Relaxed structures: Fm-3m InTe(111) on Pnma GeSe(100)

2 cells of InTe(111) on 2 of GeSe(100), with [10-1] along [001]; the film is strained by +4.3% and −0.3% in the plane and −2.2% along its normal. The learned potential PET-MAD placed the film on the substrate, for up to three pairs of terminations. DFT then relaxed up to 6 Å on each side of the interface, with the rest of the substrate held and the rest of the film rigid, and the same atoms of each slab alone.

The interface (20 Ge, 8 In, 20 Se and 8 Te atoms), relaxed in r2SCAN+rVV10:
56
Lattice="0 4.5711 0 -7.5709 0 0 0 0 53.76" pbc="T T F"
Ge -4.737 2.819 7.043
Ge -0.952 2.819 7.043
Se -6.628 4.536 7.255
Se -2.842 4.536 7.255
Se -4.734 2.262 9.516
Se -0.948 2.262 9.516
Ge -6.627 0.552 9.732
Ge -2.841 0.552 9.732
Ge -4.732 4.04 12.559
Ge -0.946 4.04 12.559
Se -6.625 2.337 12.827
Se -2.839 2.337 12.827
Se -4.732 0.052 15.056
Se -0.946 0.052 15.056
Ge -6.625 1.754 15.324
Ge -2.839 1.754 15.324
Ge -4.732 2.817 18.012
Ge -0.946 2.817 18.012
Se -6.625 4.519 18.279
Se -2.839 4.519 18.279
Se -4.732 2.234 20.508
Se -0.946 2.234 20.508
Ge -6.625 0.531 20.776
Ge -2.839 0.531 20.776
Ge -4.732 4.04 23.464
Ge -0.946 4.04 23.464
Se -6.625 2.337 23.732
Se -2.839 2.337 23.732
Se -4.732 0.052 25.96
Se -0.946 0.052 25.96
Ge -6.625 1.754 26.228
Ge -2.839 1.754 26.228
Ge -4.744 2.86 29.026
Ge -0.935 2.858 29.032
Se -6.627 4.566 29.15
Se -2.839 4.558 29.313
Se -4.763 2.314 31.579
Se -0.92 2.32 31.588
Ge -6.627 0.561 31.751
Ge -2.841 0.633 31.777
In -2.882 3.221 34.375
In -6.691 0.953 34.672
Te -1.667 0.904 36.312
Te -5.43 3.236 36.297
In -0.419 3.207 38.096
In -4.191 0.915 38.154
Te -6.771 0.917 39.906
Te -2.986 3.203 39.906
In -1.724 0.917 41.656
In -5.51 3.203 41.656
Te -4.314 0.919 43.284
Te -0.528 3.205 43.284
In -6.432 0.886 45.428
In -2.646 3.172 45.428
Te -1.419 0.887 46.75
Te -5.204 3.172 46.75

The strained slab of Fm-3m InTe(111) alone (8 In and 8 Te atoms), relaxed in r2SCAN+rVV10:
16
Lattice="0 4.5711 0 -7.5709 0 0 0 0 25.6" pbc="T T F"
In -6.702 0.881 6.658
In -2.917 3.166 6.659
Te -1.689 0.882 8.502
Te -5.475 3.167 8.502
In -4.228 0.879 10.312
In -0.442 3.165 10.313
Te -6.808 0.882 12.088
Te -3.022 3.168 12.088
In -1.76 0.882 13.839
In -5.546 3.168 13.839
Te -4.35 0.884 15.466
Te -0.565 3.17 15.466
In -6.468 0.851 17.611
In -2.683 3.136 17.611
Te -1.455 0.852 18.932
Te -5.241 3.137 18.932

The interface (20 Ge, 8 In, 20 Se and 8 Te atoms), relaxed in r2SCAN+rVV10:
56
Lattice="0 4.5711 0 -7.5709 0 0 0 0 53.76" pbc="T T F"
Ge -4.737 2.819 6.761
Ge -0.952 2.819 6.761
Se -6.628 4.536 6.973
Se -2.842 4.536 6.973
Se -4.734 2.262 9.234
Se -0.948 2.262 9.234
Ge -6.627 0.552 9.45
Ge -2.841 0.552 9.45
Ge -4.732 4.04 12.278
Ge -0.946 4.04 12.278
Se -6.625 2.337 12.546
Se -2.839 2.337 12.546
Se -4.732 0.052 14.774
Se -0.946 0.052 14.774
Ge -6.625 1.754 15.042
Ge -2.839 1.754 15.042
Ge -4.732 2.817 17.73
Ge -0.946 2.817 17.73
Se -6.625 4.519 17.998
Se -2.839 4.519 17.998
Se -4.732 2.234 20.226
Se -0.946 2.234 20.226
Ge -6.625 0.531 20.494
Ge -2.839 0.531 20.494
Ge -4.732 4.04 23.182
Ge -0.946 4.04 23.182
Se -6.625 2.337 23.45
Se -2.839 2.337 23.45
Se -4.732 0.052 25.678
Se -0.946 0.052 25.678
Ge -6.625 1.754 25.946
Ge -2.839 1.754 25.946
Ge -4.699 2.866 28.787
Ge -0.901 2.867 28.786
Se -2.801 0.016 28.901
Se -6.586 0.022 29.022
Se -4.671 2.316 31.29
Se -0.927 2.32 31.289
Ge -2.798 0.561 31.397
Ge -6.589 0.617 31.496
Te -6.486 2.856 34.716
Te -2.698 0.638 34.76
In -5.276 0.569 36.085
In -1.451 2.926 36.109
Te -7.475 0.582 38.192
Te -3.687 2.899 38.194
In -2.509 0.6 39.809
In -6.295 2.885 39.809
Te -5.033 0.6 41.56
Te -1.248 2.885 41.56
In -0.014 0.594 43.327
In -3.8 2.879 43.327
Te -2.546 0.597 45.099
Te -6.332 2.883 45.099
In -5.117 0.595 46.982
In -1.331 2.881 46.982

The strained slab of Fm-3m InTe(111) alone (8 In and 8 Te atoms), relaxed in r2SCAN+rVV10:
16
Lattice="0 4.5711 0 -7.5709 0 0 0 0 25.6" pbc="T T F"
Te -2.836 0.596 6.647
Te -6.621 2.883 6.648
In -5.391 0.597 7.987
In -1.606 2.88 7.986
Te -7.448 0.6 10.154
Te -3.662 2.885 10.155
In -2.498 0.6 11.767
In -6.284 2.885 11.767
Te -5.022 0.6 13.517
Te -1.236 2.885 13.517
In -0.003 0.594 15.284
In -3.788 2.88 15.284
Te -2.535 0.598 17.057
Te -6.321 2.883 17.057
In -5.106 0.595 18.94
In -1.32 2.881 18.94
